Relaxed structures: F-43m GaP(110) on R3c BiFeO3(11-20)

2 cells of GaP(110) on 1 of BiFeO3(11-20), with [001] along [1-10-1]; the film is strained by +3.0% and +2.3% in the plane and −1.2% along its normal. The learned potential PET-MAD placed the film on the substrate, for up to three pairs of terminations. DFT then relaxed up to 6 Å on each side of the interface, with the rest of the substrate held and the rest of the film rigid, and the same atoms of each slab alone.

The interface (14 Bi, 14 Fe, 20 Ga, 42 O and 20 P atoms), relaxed in r2SCAN+rVV10:
110
Lattice="5.5861 0 0 0.056 7.88 0 0 0 51.2" pbc="T T F"
O 4.912 6.392 6.746
O 4.063 2.025 6.915
O 0.681 3.94 7.389
Bi 3.659 0.005 7.629
Bi 2.898 3.822 7.861
Fe 0.043 2.312 8.058
Fe 0.363 5.732 8.061
O 0.051 0.487 8.401
O 2.006 5.811 8.992
O 1.801 2.571 9.277
O 4.423 2.894 9.392
O 4.821 5.988 9.606
O 3.378 0.286 10.287
Fe 3.048 6.154 10.62
Bi 5.575 0.065 10.728
Fe 3.067 2.179 10.685
Bi 5.564 4.093 10.861
O 3.353 4.306 11.188
O 4.871 2.115 11.87
O 1.758 6.572 11.986
O 4.549 6.59 12.213
O 2.11 2.106 12.36
O 0.609 4.245 13.1
Bi 2.832 0.027 13.484
Fe 0.333 2.194 13.484
Bi 2.86 3.967 13.484
Fe 0.361 6.134 13.484
O 0.581 0.304 13.868
O 2.138 6.046 14.608
O 4.521 2.65 14.755
O 1.728 2.65 14.992
O 4.931 6.046 15.139
O 3.374 0.304 15.879
Bi 0.039 0.027 16.263
Fe 3.126 2.194 16.263
Bi 0.067 3.967 16.263
Fe 3.154 6.134 16.263
O 3.402 4.245 16.647
O 4.903 2.106 17.387
O 1.756 6.59 17.534
O 4.549 6.59 17.771
O 2.11 2.106 17.918
O 0.609 4.245 18.658
Bi 2.832 0.027 19.042
Fe 0.333 2.194 19.042
Bi 2.86 3.967 19.042
Fe 0.361 6.134 19.042
O 0.581 0.304 19.426
O 2.138 6.046 20.166
O 4.493 2.633 20.255
O 4.792 6.015 20.502
O 1.731 2.608 20.592
O 3.404 0.279 21.584
Bi 0.05 4.084 21.693
Bi 0.032 0.111 21.773
Fe 3.129 2.233 21.877
Fe 3.202 6.107 21.856
O 3.424 4.196 22.143
O 5.021 2.124 22.73
O 4.89 6.295 22.958
O 2.38 2.16 23.736
O 2.328 6.176 23.693
O 0.773 4.15 24.151
O 0.77 0.241 24.292
Fe 0.419 2.174 24.332
Fe 0.432 6.14 24.394
Bi 3.018 4.163 24.683
Bi 2.999 0.189 24.848
O 4.758 2.215 25.738
O 4.782 6.131 25.801
P 1.609 0.206 27.238
P 1.651 4.145 27.189
Ga 0.225 2.203 27.288
Ga 0.266 6.103 27.333
Ga 3.029 0.21 29.124
Ga 3.046 4.144 29.099
P 4.399 2.174 29.156
P 4.42 6.111 29.176
P 1.608 0.203 31.029
Ga 0.256 2.179 31.037
P 1.641 4.14 31.021
Ga 0.286 6.113 31.044
Ga 3.03 0.205 32.931
P 4.416 2.171 32.931
Ga 3.058 4.145 32.931
P 4.444 6.111 32.931
P 1.609 0.201 34.83
Ga 0.251 2.175 34.83
P 1.637 4.141 34.83
Ga 0.279 6.115 34.83
Ga 3.03 0.205 36.728
P 4.416 2.171 36.728
Ga 3.058 4.145 36.728
P 4.444 6.111 36.728
P 1.609 0.201 38.627
Ga 0.251 2.175 38.627
P 1.637 4.141 38.627
Ga 0.279 6.115 38.627
Ga 3.042 0.204 40.505
P 4.438 2.17 40.534
Ga 3.07 4.144 40.505
P 4.466 6.11 40.534
P 1.604 0.202 42.419
P 1.632 4.142 42.419
Ga 0.253 2.175 42.482
Ga 0.281 6.115 42.482
Ga 3.411 0.209 43.901
Ga 3.439 4.149 43.901
P 4.551 2.174 44.481
P 4.579 6.114 44.481

The strained slab of F-43m GaP(110) alone (20 Ga and 20 P atoms), relaxed in r2SCAN+rVV10:
40
Lattice="5.5861 0 0 0.056 7.88 0 0 0 30.72" pbc="T T F"
P 1.735 0.201 6.66
P 1.763 4.141 6.66
Ga 0.626 2.177 7.242
Ga 0.655 6.117 7.242
Ga 3.031 0.205 8.653
P 4.406 2.171 8.721
Ga 3.059 4.145 8.653
P 4.434 6.11 8.72
P 1.63 0.201 10.604
Ga 0.262 2.175 10.632
P 1.658 4.141 10.603
Ga 0.29 6.115 10.632
Ga 3.029 0.199 12.511
P 4.415 2.166 12.511
Ga 3.057 4.139 12.511
P 4.443 6.106 12.511
P 1.608 0.196 14.409
Ga 0.25 2.169 14.409
P 1.636 4.136 14.409
Ga 0.278 6.109 14.409
Ga 3.029 0.199 16.308
P 4.415 2.166 16.308
Ga 3.057 4.139 16.308
P 4.443 6.106 16.308
P 1.608 0.196 18.207
Ga 0.25 2.169 18.207
P 1.636 4.136 18.207
Ga 0.278 6.109 18.207
Ga 3.041 0.199 20.084
P 4.437 2.165 20.114
Ga 3.068 4.139 20.084
P 4.465 6.105 20.114
P 1.603 0.196 21.999
P 1.631 4.136 21.999
Ga 0.252 2.17 22.062
Ga 0.28 6.11 22.062
Ga 3.41 0.204 23.48
Ga 3.438 4.144 23.48
P 4.55 2.169 24.06
P 4.578 6.109 24.06

The interface (14 Bi, 14 Fe, 20 Ga, 42 O and 20 P atoms), relaxed in r2SCAN+rVV10:
110
Lattice="5.5861 0 0 0.056 7.88 0 0 0 51.2" pbc="T T F"
O 1.236 6.651 6.86
O 1.953 2.045 7.216
Bi 2.511 0.028 7.86
O 0.556 4.12 7.863
Bi 2.807 3.88 8.114
Fe 0.474 5.918 8.352
Fe 0.45 2.299 8.476
O 0.591 0.458 8.787
O 2.131 5.901 9.359
O 4.46 2.699 9.456
O 1.821 2.822 9.783
O 4.902 6.094 9.797
O 3.373 0.312 10.621
Fe 3.128 6.19 10.944
Bi 0.006 0.077 11.002
Fe 3.163 2.195 10.983
Bi 5.613 4.102 11.082
O 3.432 4.306 11.4
O 4.884 2.174 12.105
O 1.757 6.551 12.267
O 4.549 6.59 12.467
O 2.11 2.106 12.614
O 0.609 4.245 13.354
Bi 2.832 0.027 13.738
Fe 0.333 2.194 13.738
Bi 2.86 3.967 13.738
Fe 0.361 6.134 13.738
O 0.581 0.304 14.122
O 2.138 6.046 14.862
O 4.521 2.65 15.009
O 1.728 2.65 15.246
O 4.931 6.046 15.393
O 3.374 0.304 16.133
Bi 0.039 0.027 16.517
Fe 3.126 2.194 16.517
Bi 0.067 3.967 16.517
Fe 3.154 6.134 16.517
O 3.402 4.245 16.901
O 4.903 2.106 17.641
O 1.756 6.59 17.788
O 4.549 6.59 18.025
O 2.11 2.106 18.172
O 0.609 4.245 18.912
Bi 2.832 0.027 19.296
Fe 0.333 2.194 19.296
Bi 2.86 3.967 19.296
Fe 0.361 6.134 19.296
O 0.581 0.304 19.68
O 2.138 6.046 20.42
O 4.506 2.608 20.544
O 1.743 2.632 20.806
O 4.921 6.077 20.942
O 3.403 0.32 21.645
Bi 0.037 0.107 22.006
Bi 0.053 4.007 21.994
Fe 3.132 2.209 22.102
Fe 3.167 6.148 22.055
O 3.414 4.259 22.45
O 4.941 2.093 23.194
O 1.789 6.727 23.301
O 4.559 6.66 23.59
O 2.185 1.94 23.743
O 0.614 4.245 24.208
Fe 0.536 2.208 24.697
Fe 0.417 6.068 24.73
Bi 2.953 7.783 24.903
Bi 2.964 4.065 25.042
O 0.694 0.321 25.373
O 2.058 5.916 25.761
O 1.526 2.993 26.201
P 4.432 2.089 27.131
P 4.787 5.875 27.066
Ga 0.208 0.153 27.234
Ga 0.399 3.835 27.461
Ga 3.245 5.984 28.913
P 1.819 0.08 28.965
Ga 3.15 2.052 29.071
P 1.893 4.039 29.191
Ga 0.409 0.057 30.904
P 4.636 2.034 30.924
P 4.624 6.011 30.886
Ga 0.381 4.042 30.98
P 1.816 0.081 32.822
Ga 3.203 2.047 32.822
P 1.844 4.021 32.822
Ga 3.231 5.987 32.822
Ga 0.396 0.077 34.721
P 4.623 2.051 34.721
Ga 0.424 4.017 34.721
P 4.651 5.991 34.721
P 1.816 0.081 36.62
Ga 3.203 2.047 36.62
P 1.844 4.021 36.62
Ga 3.231 5.987 36.62
Ga 0.396 0.077 38.518
P 4.623 2.051 38.518
Ga 0.424 4.017 38.518
P 4.651 5.991 38.518
P 1.795 0.082 40.425
Ga 3.191 2.048 40.396
P 1.823 4.022 40.425
Ga 3.219 5.988 40.396
P 4.629 2.05 42.31
P 4.657 5.99 42.31
Ga 0.394 0.077 42.373
Ga 0.421 4.017 42.373
Ga 2.822 2.043 43.792
Ga 2.85 5.983 43.792
P 1.681 0.078 44.372
P 1.709 4.018 44.372

The interface (14 Bi, 14 Fe, 20 Ga, 42 O and 20 P atoms), relaxed in r2SCAN+rVV10:
110
Lattice="5.5861 0 0 0.056 7.88 0 0 0 51.2" pbc="T T F"
O 1.522 2.334 6.732
O 3.666 6.381 6.89
O 0.535 4.787 7.207
Bi 2.455 4.112 7.579
Fe 5.257 6.23 7.792
Bi 2.62 0.006 8.021
O 0.269 0.144 8.012
Fe 0.297 2.053 8.018
O 4.515 2.692 9.057
O 2.014 6.145 9.156
O 1.663 2.656 9.382
O 4.798 6.052 9.62
O 3.372 0.372 10.258
Fe 3.112 2.246 10.609
Bi 0.065 3.957 10.636
Fe 3.115 6.069 10.664
Bi 0.062 7.845 10.676
O 3.373 4.194 11.026
O 4.91 2.113 11.757
O 1.757 6.564 11.958
O 4.549 6.59 12.14
O 2.11 2.106 12.287
O 0.609 4.245 13.027
Bi 2.832 0.027 13.411
Fe 0.333 2.194 13.411
Bi 2.86 3.967 13.411
Fe 0.361 6.134 13.411
O 0.581 0.304 13.795
O 2.138 6.046 14.535
O 4.521 2.65 14.682
O 1.728 2.65 14.919
O 4.931 6.046 15.066
O 3.374 0.304 15.806
Bi 0.039 0.027 16.19
Fe 3.126 2.194 16.19
Bi 0.067 3.967 16.19
Fe 3.154 6.134 16.19
O 3.402 4.245 16.574
O 4.903 2.106 17.314
O 1.756 6.59 17.461
O 4.549 6.59 17.698
O 2.11 2.106 17.845
O 0.609 4.245 18.585
Bi 2.832 0.027 18.969
Fe 0.333 2.194 18.969
Bi 2.86 3.967 18.969
Fe 0.361 6.134 18.969
O 0.581 0.304 19.353
O 2.138 6.046 20.093
O 4.542 2.632 20.254
O 1.728 2.659 20.451
O 4.939 6.017 20.634
O 3.376 0.304 21.321
Bi 5.561 0.152 21.711
Bi 5.546 4.02 21.658
Fe 3.023 2.266 21.834
Fe 3.147 6.134 21.768
O 3.39 4.257 22.044
O 4.726 2.015 22.913
O 1.796 6.692 23.066
O 1.876 1.846 23.293
O 4.633 6.694 23.288
O 0.46 4.17 24.212
Fe 0.464 6 24.312
Fe 0.243 2.327 24.401
Bi 2.785 0.213 24.509
O 0.876 0.788 25.385
Bi 2.912 4.424 25.553
O 1.752 6.372 25.712
O 4.265 2.271 25.844
Ga 0.573 7.742 27.049
P 4.778 5.681 27.199
P 4.907 2.002 27.334
Ga 0.81 3.894 27.421
P 2.05 7.83 28.996
Ga 3.351 1.962 29.127
Ga 3.454 5.886 29.163
P 2.079 3.948 29.341
P 4.812 1.921 31.018
Ga 0.687 7.857 30.991
Ga 0.564 3.916 31.109
P 4.858 5.92 31.058
Ga 3.397 1.947 32.944
P 2.039 3.921 32.944
Ga 3.425 5.887 32.944
P 2.067 7.861 32.944
P 4.818 1.951 34.842
Ga 0.618 3.917 34.842
P 4.846 5.891 34.842
Ga 0.646 7.857 34.842
Ga 3.397 1.947 36.741
P 2.039 3.921 36.741
Ga 3.425 5.887 36.741
P 2.067 7.861 36.741
P 4.818 1.951 38.64
Ga 0.618 3.917 38.64
P 4.846 5.891 38.64
Ga 0.646 7.857 38.64
Ga 3.386 1.948 40.517
P 2.017 3.922 40.547
Ga 3.414 5.888 40.517
P 2.045 7.862 40.547
P 4.824 1.95 42.432
P 4.852 5.89 42.432
Ga 0.616 3.917 42.495
Ga 0.644 7.857 42.495
Ga 3.017 1.943 43.913
Ga 3.045 5.883 43.913
P 1.904 3.918 44.493
P 1.932 7.858 44.493
